Relaxed structures from a DFT study of the reaction NH2* + H* → NH3(g) (recombinative desorption) at two neighbouring top atoms (Ga-NH2 and Ga-H) on otherwise H-covered GaN(0001), strained by −3.0% in its plane

They can include metastable forms and reference structures, such as a clean host or a free molecule. Learned potentials proposed many of the starting structures, and made any amorphous part.

A slab (B3F9Ga48H19N49), relaxed in r2SCAN+rVV10 with the first 45 atoms held:
128
Lattice="10.675 0 0 -5.3375 9.2448 0 0 0 25" pbc="T T F"
F 2.981 1.156 6
F 8.184 2.003 6
F -0.489 3.004 6
F -2.357 4.237 6
F 2.846 5.085 6
F 4.848 6.086 6
F 2.981 7.319 6
F -2.491 8.167 6
F -0.489 9.167 6
B 3.558 0 6.457
B -1.779 3.082 6.457
B 3.558 6.163 6.457
H 8.896 0 6.987
H 0.89 1.541 6.987
H 6.227 1.541 6.987
H 3.558 3.082 6.987
H 0.89 4.622 6.987
H 6.227 4.622 6.987
H -1.779 6.163 6.987
H -4.448 7.704 6.987
H 0.89 7.704 6.987
N 3.558 0 7.997
N 8.896 0 7.997
N 0.89 1.541 7.997
N 6.227 1.541 7.997
N -1.779 3.082 7.997
N 3.558 3.082 7.997
N 0.89 4.622 7.997
N 6.227 4.622 7.997
N -1.779 6.163 7.997
N 3.558 6.163 7.997
N -4.448 7.704 7.997
N 0.89 7.704 7.997
Ga 1.779 0 8.648
Ga 7.117 0 8.648
Ga -0.89 1.541 8.648
Ga 4.448 1.541 8.648
Ga 1.779 3.082 8.648
Ga 7.117 3.082 8.648
Ga -0.89 4.622 8.648
Ga 4.448 4.622 8.648
Ga -3.558 6.163 8.648
Ga 1.779 6.163 8.648
Ga -0.89 7.704 8.648
Ga 4.448 7.704 8.648
N 4.449 1.543 10.586
N 9.785 1.539 10.59
N 1.775 3.081 10.574
N 7.116 3.093 10.585
N -0.888 4.635 10.594
N 4.449 4.623 10.59
N -3.554 6.164 10.584
N 1.778 6.165 10.598
N -0.888 7.696 10.582
N 4.454 7.698 10.594
N -3.568 9.241 10.581
N 1.78 9.232 10.569
Ga 6.24 1.538 11.244
Ga 0.892 1.537 11.274
Ga -1.776 3.089 11.269
Ga 3.554 3.086 11.266
Ga 0.89 4.622 11.277
Ga 6.224 4.63 11.282
Ga -1.779 6.172 11.3
Ga 3.559 6.16 11.29
Ga -4.443 7.703 11.289
Ga 0.879 7.703 11.288
Ga -1.785 9.234 11.259
Ga 3.557 9.238 11.266
N 0.896 1.537 13.205
N 6.266 1.531 13.157
N -1.772 3.098 13.229
N 3.545 3.081 13.198
N 0.895 4.616 13.212
N 6.215 4.637 13.225
N -1.785 6.185 13.242
N -4.436 7.701 13.224
N 0.864 7.709 13.225
N -1.79 9.23 13.193
N 3.553 9.229 13.193
N 3.558 6.153 13.265
Ga 4.478 1.528 13.793
Ga 1.781 0.002 13.926
Ga 9.79 1.515 13.857
Ga 1.772 3.072 13.922
Ga 7.093 3.082 13.864
Ga 4.45 4.58 13.922
Ga -0.873 4.66 13.899
Ga 1.743 6.171 13.898
Ga 4.469 7.723 13.899
Ga 1.782 9.237 13.915
Ga -3.561 6.166 13.961
Ga -0.905 7.727 13.975
N 4.548 1.54 15.662
N 9.765 1.504 15.801
N 1.759 3.064 15.849
N 7.093 3.105 15.818
N 1.797 9.221 15.821
N 1.758 0.02 15.859
N -0.856 4.677 15.87
N 1.729 6.172 15.855
N 7.107 6.154 15.875
N 4.476 7.718 15.861
N -0.922 7.757 15.938
N 4.429 4.542 15.955
Ga -1.77 3.099 16.142
Ga 3.545 6.158 16.191
Ga 3.549 0.139 16.481
Ga 6.261 1.519 16.531
Ga 3.536 2.908 16.491
Ga 0.835 1.539 16.606
Ga -4.417 7.705 16.647
Ga 3.532 9.235 16.632
Ga 0.917 4.607 16.651
Ga 6.248 4.629 16.67
Ga -1.802 6.194 16.674
Ga 0.879 7.741 16.653
N 3.443 1.53 18.021
H 6.23 1.556 18.09
H 8.895 0.018 18.178
H 0.67 1.586 18.151
H 0.985 4.597 18.202
H 6.245 4.558 18.22
H -1.793 6.127 18.224
H -4.428 7.724 18.2
H 0.943 7.728 18.203
H 4.3 1.53 18.569
H 2.657 1.523 18.663
